Relaxed structures: Ag2In2S3Te

The amount of As in Ag2In2S3Te was varied, by putting it in place of one Te atom in cells of 64 and 40 atoms. In each cell the atoms and the lattice relaxed.

As substituting for Te in Ag2In2S3Te (C2), 12.5% As, spin-polarized, relaxed in HSE06:
64
Lattice="-5.454 0 10.9394 13.0284 0 -0.0153 -2.727 12.0117 5.4697" pbc="T T T"
Ag 10.85 0.001 0.745
S 2.612 1.35 1.443
In 0.668 2.79 2.115
S -1.317 1.424 2.732
S 5.175 4.416 2.725
In 9.709 2.777 3.32
In 3.187 5.795 3.32
S 7.806 1.314 3.939
S 1.295 4.322 3.984
S 7.803 7.332 3.987
Ag 5.994 2.969 4.711
Ag -0.547 5.992 4.702
Ag 5.97 9.005 4.706
Ag -0.536 0.01 4.751
Te 3.787 1.425 5.462
Te -2.727 4.422 5.47
Te 3.787 7.422 5.462
Te -2.727 10.445 5.47
Ag 8.111 0.01 6.173
Ag 1.581 2.969 6.213
Ag 8.121 5.992 6.222
Ag 1.604 9.005 6.218
S 6.28 4.322 6.941
S -0.229 7.332 6.937
S 6.283 10.353 6.912
S -0.231 1.314 6.985
In 4.376 11.891 7.451
In -2.135 2.777 7.604
In 4.387 5.795 7.604
In -2.118 8.811 7.606
S 8.891 1.424 8.192
S 2.399 4.416 8.199
S 8.926 7.444 8.192
S 2.456 10.455 8.169
In 6.907 2.79 8.809
In 0.434 5.809 8.798
In 6.937 8.828 8.779
In 0.477 11.799 8.787
S 4.963 1.35 9.481
S -1.452 4.318 9.465
S 5.056 7.337 9.454
S -1.437 10.354 9.451
Ag -3.276 0.001 10.179
Ag 3.103 2.994 10.234
Ag -3.281 6.011 10.183
Ag 3.235 9.039 10.168
As 1.06 1.459 10.932
Te -5.454 4.425 10.939
Te 1.06 7.443 10.932
Te -5.454 10.442 10.939
Ag -0.982 2.994 11.63
Ag 5.402 6.011 11.68
Ag -1.114 9.039 11.695
S 3.572 4.318 12.399
S -2.935 7.337 12.409
S 3.558 10.354 12.413
In 1.686 5.809 13.065
In -4.817 8.828 13.084
In 1.643 11.799 13.076
S -6.805 7.444 13.671
S -0.336 10.455 13.694
In 4.239 8.811 14.257
In -2.255 11.891 14.412
S -4.163 10.353 14.951

As substituting for Te in Ag2In2S3Te (C2), 12.5% As, spin-polarized, relaxed in PBEsol:
64
Lattice="-5.3733 0 10.6981 12.9834 0 0.0586 -2.6866 11.7939 5.349" pbc="T T T"
Ag 10.797 0.002 0.799
S 2.615 1.313 1.376
In 0.663 2.726 2.084
S -1.307 1.331 2.677
S 5.164 4.271 2.699
In 9.687 2.718 3.318
In 3.197 5.686 3.281
S 7.765 1.288 3.965
S 1.281 4.247 3.976
S 7.763 7.202 4.013
Ag 6.014 2.927 4.647
Ag -0.496 5.894 4.608
Ag 5.999 8.864 4.641
Ag -0.485 0.013 4.652
Te -2.687 4.408 5.349
Te -2.687 10.312 5.349
Te 3.805 1.457 5.378
Te 3.805 7.361 5.378
Ag 8.095 0.013 6.105
Ag 1.596 2.927 6.11
Ag 8.106 5.894 6.149
Ag 1.611 8.864 6.116
S -0.153 7.202 6.743
S -0.155 1.288 6.791
S 6.329 4.247 6.78
S 6.316 10.175 6.764
In 4.378 11.711 7.293
In -2.077 2.718 7.439
In -2.072 8.637 7.447
In 4.413 5.686 7.475
S 2.505 10.206 8.029
S 8.918 1.331 8.08
S 2.447 4.271 8.057
S 8.94 7.241 8.09
In 0.493 5.694 8.634
In 6.964 8.666 8.647
In 0.529 11.569 8.623
In 6.947 2.726 8.673
S -1.418 4.241 9.332
S -1.41 10.16 9.321
S 4.995 1.313 9.381
S 5.066 7.203 9.361
Ag -3.187 0.002 9.957
Ag 3.173 2.91 10.042
Ag -3.184 5.896 9.967
Ag 3.305 8.878 9.984
As 1.118 1.552 10.727
Te -5.373 4.402 10.698
Te 1.118 7.375 10.727
Te -5.373 10.316 10.698
Ag -0.936 2.91 11.412
Ag 5.421 5.896 11.488
Ag -1.068 8.878 11.471
S 3.655 4.241 12.123
S -2.829 7.203 12.094
S 3.647 10.16 12.133
In 1.744 5.694 12.821
In -4.727 8.666 12.807
In 1.708 11.569 12.831
S -6.703 7.241 13.365
S -0.268 10.206 13.426
In 4.309 8.637 14.008
In -2.141 11.711 14.162
S -4.079 10.175 14.691

As substituting for Te in Ag2In2S3Te (C2), 12.5% As, spin-polarized, relaxed in r2SCAN:
64
Lattice="-5.4395 0 10.9087 13.0218 0 -0.0013 -2.7197 11.9406 5.4543" pbc="T T T"
Ag 10.818 0.011 0.757
S 2.615 1.329 1.429
In 0.665 2.767 2.106
S -1.31 1.384 2.729
S 5.175 4.357 2.723
In 9.715 2.756 3.33
In 3.198 5.757 3.322
S 7.799 1.301 3.947
S 1.291 4.292 3.989
S 7.795 7.282 3.999
Ag 6.027 2.963 4.715
Ag -0.509 5.968 4.697
Ag 6.003 8.965 4.701
Ag -0.496 0.02 4.751
Te 3.791 1.442 5.454
Te -2.72 4.425 5.454
Te 3.791 7.407 5.454
Te -2.72 10.41 5.454
Ag 8.078 0.02 6.156
Ag 1.555 2.963 6.193
Ag 8.092 5.968 6.211
Ag 1.58 8.965 6.206
S 6.291 4.292 6.918
S -0.213 7.282 6.908
S 6.288 10.289 6.889
S -0.216 1.301 6.96
In 4.37 11.838 7.413
In -2.133 2.756 7.577
In 4.385 5.757 7.585
In -2.116 8.753 7.58
S 8.892 1.384 8.178
S 2.407 4.357 8.184
S 8.927 7.372 8.184
S 2.473 10.369 8.151
In 6.918 2.767 8.802
In 0.451 5.768 8.787
In 6.945 8.776 8.772
In 0.496 11.721 8.775
S -1.434 10.285 9.441
S 4.967 1.329 9.479
S -1.45 4.286 9.457
S 5.055 7.287 9.454
Ag -3.235 0.011 10.15
Ag 3.126 2.954 10.222
Ag -3.237 5.984 10.159
Ag 3.275 9.002 10.152
As 1.071 1.505 10.908
Te -5.439 4.425 10.909
Te 1.071 7.429 10.908
Te -5.439 10.41 10.909
Ag -0.983 2.954 11.594
Ag 5.38 5.984 11.657
Ag -1.132 9.002 11.664
S 3.593 4.286 12.359
S -2.912 7.287 12.362
S 3.576 10.285 12.375
In 1.692 5.768 13.029
In -4.802 8.776 13.044
In 1.647 11.721 13.041
S -6.784 7.372 13.632
S -0.33 10.369 13.665
In 4.259 8.753 14.236
In -2.227 11.838 14.403
S -4.145 10.289 14.927

As substituting for Te in Ag2In2S3Te (C2), 20% As, spin-polarized, relaxed in HSE06:
40
Lattice="-6.4977 9 0.0019 -3.7847 -9.0018 -5.4609 -9.2151 -3.0015 5.4638" pbc="T T T"
S -7.782 -4.682 -3.983
In -3.126 -6.213 -3.347
In -9.688 -3.224 -3.327
S -11.663 -4.571 -2.698
S -5.151 -1.56 -2.725
S -11.613 1.405 -2.75
In -7.085 -6.211 -2.135
In -7.137 -0.218 -2.108
In -13.574 -3.121 -1.987
S -8.968 -7.705 -1.467
S -9.095 -1.648 -1.464
S -8.992 4.321 -1.48
Ag -10.799 -6.028 -0.755
Ag -4.335 2.991 -0.757
Ag -17.324 -3.005 -0.739
Ag -4.299 -2.972 -0.743
Ag -10.955 -0.007 -0.692
Te -12.997 -7.587 -0.005
Te -6.483 -4.564 -0.009
As -12.995 -1.545 0.006
Te -6.519 1.426 0.018
Te -6.499 7.42 0
Ag -8.68 -3.011 0.736
Ag -15.036 -0.015 0.72
Ag -2.201 -0.007 0.711
Ag -15.171 -6.003 0.77
Ag -8.69 3.019 0.775
S -10.529 -4.657 1.449
S -16.899 -1.662 1.465
S -3.978 -1.695 1.505
S -10.514 1.314 1.477
In -12.447 -3.128 2.003
In -5.873 -0.229 2.127
In -12.369 2.835 2.155
S -7.861 -1.589 2.729
S -14.346 1.443 2.729
In -9.849 -0.231 3.337
In -16.342 2.821 3.305
S -11.748 -1.693 3.961
S -11.694 4.341 4.02

As substituting for Te in Ag2In2S3Te (C2), 20% As, spin-polarized, relaxed in PBEsol:
40
Lattice="-6.4819 8.8202 -0.0263 -3.7977 -8.8208 -5.3758 -9.167 -2.9401 5.3217" pbc="T T T"
S -7.749 -4.591 -4.009
In -3.144 -6.101 -3.3
In -9.683 -3.18 -3.307
S -11.658 -4.546 -2.7
S -5.123 -1.584 -2.697
S -11.598 1.308 -2.741
In -7.074 -6.097 -2.125
In -7.111 -0.231 -2.109
In -13.524 -3.026 -1.966
S -8.988 -7.542 -1.42
S -9.081 -1.628 -1.423
S -9.002 4.233 -1.431
Ag -10.751 -5.892 -0.789
Ag -17.268 -2.955 -0.809
Ag -4.263 -2.907 -0.758
Ag -4.303 2.939 -0.781
Ag -10.911 -0.048 -0.738
Te -12.963 -7.363 -0.057
Te -6.461 -4.405 -0.041
As -12.967 -1.393 -0.048
Te -6.498 1.461 -0.019
Te -6.495 7.337 -0.017
Ag -15.153 -5.865 0.702
Ag -8.669 -2.949 0.69
Ag -15.015 -0.043 0.651
Ag -2.226 0.002 0.707
Ag -8.686 2.952 0.724
S -10.473 -4.552 1.323
S -16.843 -1.638 1.304
S -10.452 1.287 1.343
S -3.94 -1.667 1.408
In -12.416 -3.024 1.872
In -5.853 -0.23 2.058
In -12.329 2.773 2.062
S -7.829 -1.62 2.645
S -14.303 1.358 2.609
In -9.802 -0.23 3.237
In -16.284 2.767 3.175
S -11.721 -1.659 3.895
S -11.662 4.262 3.948

As substituting for Te in Ag2In2S3Te (C2), 20% As, spin-polarized, relaxed in r2SCAN:
40
Lattice="-6.4943 8.9408 -0.002 -3.7858 -8.9424 -5.4525 -9.2068 -2.9816 5.4476" pbc="T T T"
S -7.772 -4.663 -3.996
In -3.133 -6.178 -3.349
In -9.692 -3.215 -3.338
S -11.664 -4.57 -2.696
S -5.142 -1.573 -2.723
S -11.605 1.36 -2.749
In -7.072 -6.178 -2.128
In -7.127 -0.224 -2.1
In -13.553 -3.085 -1.963
S -8.97 -7.662 -1.454
S -9.093 -1.653 -1.456
S -8.994 4.286 -1.468
Ag -10.758 -5.981 -0.758
Ag -4.307 2.985 -0.762
Ag -17.287 -2.979 -0.746
Ag -4.255 -2.931 -0.743
Ag -10.933 -0.036 -0.688
Te -12.989 -7.509 -0.011
Te -6.472 -4.502 -0.019
As -12.992 -1.478 0
Te -6.519 1.446 0.015
Te -6.5 7.4 -0.002
Ag -8.701 -2.988 0.726
Ag -15.043 -0.031 0.705
Ag -2.237 0.007 0.705
Ag -15.194 -5.95 0.76
Ag -8.722 3.012 0.768
S -10.525 -4.626 1.424
S -16.884 -1.662 1.44
S -3.968 -1.692 1.491
S -10.503 1.297 1.452
In -12.453 -3.088 1.968
In -5.875 -0.233 2.111
In -12.366 2.82 2.138
S -7.856 -1.609 2.719
S -14.339 1.413 2.711
In -9.836 -0.234 3.332
In -16.33 2.807 3.292
S -11.748 -1.687 3.958
S -11.684 4.309 4.02
